Relaxed structures: RaGa2Br6

Sheets with different numbers of (0001) layers were taken from layered RaGa2Br6, stacked as in the bulk. Indices refer to the conventional cell of the ordered crystal (R3). Each sheet stands free in vacuum, and its atoms and in-plane lattice relaxed.

RaGa2Br6 (R3), relaxed in rVV10:
{"group": "R3", "cell": {"a": 7.144, "c": 22.0}, "sites": [["Br", "9b", 0.0068, 0.6469, 0.8965], ["Br", "9b", 0.0396, 0.3361, 0.4228], ["Ga", "3a", 0, 0, 0.2711], ["Ga", "3a", 0, 0, 0.3823], ["Ra", "3a", 0, 0, 0.9959]]}

RaGa2Br6 (R3), relaxed in r2SCAN+D3(BJ)+SOC:
{"group": "R3", "cell": {"a": 7.184, "c": 22.304}, "sites": [["Br", "9b", 0.0288, 0.6736, 0.435], ["Br", "9b", 0.0417, 0.3435, 0.2457], ["Ga", "3a", 0, 0, 0.6195], ["Ga", "3a", 0, 0, 0.7275], ["Ra", "3a", 0, 0, 0.0035]]}

A sheet of RaGa2Br6 (R3), 1 layer, relaxed in r2SCAN+D3(BJ):
9
Lattice="7.2122 0 0 -3.6061 6.2459 0 0 0 17.2439" pbc="T T F"
Br 1.197 2.305 6.493
Br -2.209 4.057 6.493
Br 1.012 6.13 6.493
Ga 0 4.164 7.408
Ra 0 0 8.613
Ga 0 4.164 9.818
Br -1.197 2.305 10.733
Br 2.209 4.057 10.733
Br -1.012 6.13 10.733

A sheet of RaGa2Br6 (R3), 1 layer, relaxed in rVV10:
9
Lattice="7.1424 0 0 -3.5712 6.1855 0 0 0 17.2439" pbc="T T F"
Br 1.281 2.26 6.477
Br -2.255 3.946 6.477
Br 0.974 6.165 6.477
Ga 0 4.124 7.388
Ra 0 0 8.613
Ga 0 4.124 9.839
Br -1.281 2.26 10.749
Br 2.255 3.946 10.749
Br -0.974 6.165 10.749

A sheet of RaGa2Br6 (R3), 1 layer, relaxed in r2SCAN+D3(BJ)+SOC:
9
Lattice="7.2082 0 0 -3.6041 6.2425 0 0 0 17.2439" pbc="T T F"
Br 1.193 2.3 6.491
Br -2.209 4.06 6.491
Br 1.016 6.126 6.491
Ga 0 4.162 7.408
Ra 0 0 8.613
Ga 0 4.162 9.818
Br -1.193 2.3 10.735
Br 2.209 4.06 10.735
Br -1.016 6.126 10.735

A sheet of RaGa2Br6 (R3), 2 layers, relaxed in r2SCAN+D3(BJ):
18
Lattice="7.2009 0 0 -3.6005 6.2362 0 0 0 24.5767" pbc="T T F"
Br 1.228 2.319 6.434
Br -2.206 4.013 6.434
Br 0.978 6.14 6.434
Ga 0 4.157 7.352
Ra 0 0 8.519
Ga 0 4.157 9.763
Br -1.159 2.275 10.676
Br 2.21 4.096 10.676
Br -1.051 6.102 10.676
Br 4.855 0.251 13.903
Br 1.39 1.906 13.903
Br 4.556 4.079 13.903
Ga 3.6 2.079 14.808
Ra 0 4.157 15.966
Ga 3.6 2.079 17.217
Br 2.425 0.202 18.123
Br 5.813 1.999 18.123
Br 2.563 4.035 18.123

A sheet of RaGa2Br6 (R3), 2 layers, relaxed in rVV10:
18
Lattice="7.1408 0 0 -3.5704 6.1841 0 0 0 24.5767" pbc="T T F"
Br 1.305 2.277 6.462
Br -2.251 3.915 6.462
Br 0.946 6.176 6.462
Ga 0 4.123 7.375
Ra 0 0 8.563
Ga 0 4.123 9.826
Br -1.241 2.232 10.738
Br 2.258 3.993 10.738
Br -1.017 6.143 10.738
Br 4.891 0.212 13.844
Br 1.308 1.842 13.844
Br 4.512 4.13 13.844
Ga 3.57 2.061 14.738
Ra 0 4.123 15.94
Ga 3.57 2.061 17.188
Br 2.297 0.189 18.091
Br 5.828 1.895 18.091
Br 2.586 4.1 18.091

A sheet of RaGa2Br6 (R3), 2 layers, relaxed in r2SCAN+D3(BJ)+SOC:
18
Lattice="7.1941 0 0 -3.597 6.2302 0 0 0 24.5767" pbc="T T F"
Br 1.225 2.313 6.432
Br -2.206 4.013 6.432
Br 0.981 6.134 6.432
Ga 0 4.153 7.351
Ra 0 0 8.52
Ga 0 4.153 9.762
Br -1.158 2.27 10.677
Br 2.21 4.092 10.677
Br -1.052 6.098 10.677
Br 4.851 0.247 13.903
Br 1.386 1.906 13.903
Br 4.554 4.077 13.903
Ga 3.597 2.077 14.808
Ra 0 4.153 15.966
Ga 3.597 2.077 17.217
Br 2.425 0.198 18.124
Br 5.81 2.001 18.124
Br 2.556 4.031 18.124

A sheet of RaGa2Br6 (R3), 4 layers, relaxed in r2SCAN+D3(BJ):
36
Lattice="7.1993 0 0 -3.5997 6.2348 0 0 0 39.2423" pbc="T T F"
Br 1.221 2.315 6.341
Br -2.205 4.02 6.341
Br 0.984 6.135 6.341
Ga 0 4.157 7.259
Ra 0 0 8.434
Ga 0 4.157 9.67
Br -1.162 2.277 10.587
Br 2.209 4.09 10.587
Br -1.047 6.102 10.587
Br 4.878 0.267 13.803
Br 1.392 1.877 13.803
Br 4.529 4.091 13.803
Ga 3.6 2.078 14.708
Ra 0 4.157 15.831
Ga 3.6 2.078 17.115
Br 2.464 0.178 18.02
Br 5.813 2.045 18.02
Br 2.522 4.012 18.02
Br 0.93 2.012 21.225
Br -2.322 4.423 21.225
Br 1.392 6.034 21.225
Ga 0 0 22.132
Ra 3.6 2.078 23.252
Ga 0 0 24.54
Br -1.081 1.932 25.444
Br 2.467 4.333 25.444
Br -1.386 6.205 25.444
Br 1.257 2.331 28.655
Br -2.209 3.98 28.655
Br 0.952 6.158 28.655
Ga 0 4.157 29.562
Ra 0 0 30.712
Ga 0 4.157 31.972
Br -1.165 2.274 32.878
Br 2.212 4.089 32.878
Br -1.048 6.106 32.878

A sheet of RaGa2Br6 (R3), 4 layers, relaxed in rVV10:
36
Lattice="7.1466 0 0 -3.5733 6.1892 0 0 0 39.2423" pbc="T T F"
Br 1.316 2.289 6.476
Br -2.25 3.905 6.476
Br 0.933 6.185 6.476
Ga 0 4.126 7.391
Ra 0 0 8.562
Ga 0 4.126 9.84
Br -1.233 2.228 10.748
Br 2.26 4.007 10.748
Br -1.027 6.143 10.748
Br 4.913 0.226 13.836
Br 1.313 1.821 13.836
Br 4.494 4.142 13.836
Ga 3.573 2.063 14.729
Ra 0 4.126 15.9
Ga 3.573 2.063 17.176
Br 2.334 0.167 18.079
Br 5.835 1.938 18.079
Br 2.55 4.084 18.079
Br 0.921 2.079 21.162
Br -2.233 4.353 21.162
Br 1.313 5.947 21.162
Ga 0 0 22.055
Ra 3.573 2.063 23.225
Ga 0 0 24.503
Br -1.023 2.021 25.405
Br 2.335 4.292 25.405
Br -1.311 6.065 25.405
Br 4.499 0.011 28.498
Br 1.333 2.287 28.498
Br 4.887 3.891 28.498
Ga 0 4.126 29.397
Ra 0 0 30.57
Ga 0 4.126 31.846
Br -1.254 2.239 32.746
Br 2.261 3.984 32.746
Br -1.007 6.155 32.746

A sheet of RaGa2Br6 (R3), 4 layers, relaxed in r2SCAN+D3(BJ)+SOC:
36
Lattice="7.1917 0 0 -3.5958 6.2282 0 0 0 39.2423" pbc="T T F"
Br 1.22 2.309 6.339
Br -2.206 4.017 6.339
Br 0.986 6.13 6.339
Ga 0 4.152 7.258
Ra 0 0 8.434
Ga 0 4.152 9.669
Br -1.163 2.273 10.586
Br 2.209 4.084 10.586
Br -1.046 6.099 10.586
Br 4.871 0.262 13.802
Br 1.387 1.879 13.802
Br 4.529 4.088 13.802
Ga 3.596 2.076 14.707
Ra 0 4.152 15.835
Ga 3.596 2.076 17.114
Br 2.457 0.178 18.02
Br 5.809 2.039 18.02
Br 2.522 4.011 18.02
Br 0.935 2.01 21.224
Br -2.322 4.413 21.224
Br 1.387 6.032 21.224
Ga 0 0 22.131
Ra 3.596 2.076 23.257
Ga 0 0 24.538
Br -1.076 1.935 25.444
Br 2.458 4.329 25.444
Br -1.382 6.193 25.444
Br 1.256 2.325 28.656
Br -2.21 3.978 28.656
Br 0.955 6.153 28.656
Ga 0 4.152 29.562
Ra 0 0 30.715
Ga 0 4.152 31.971
Br -1.167 2.272 32.88
Br 2.212 4.082 32.88
Br -1.045 6.103 32.88
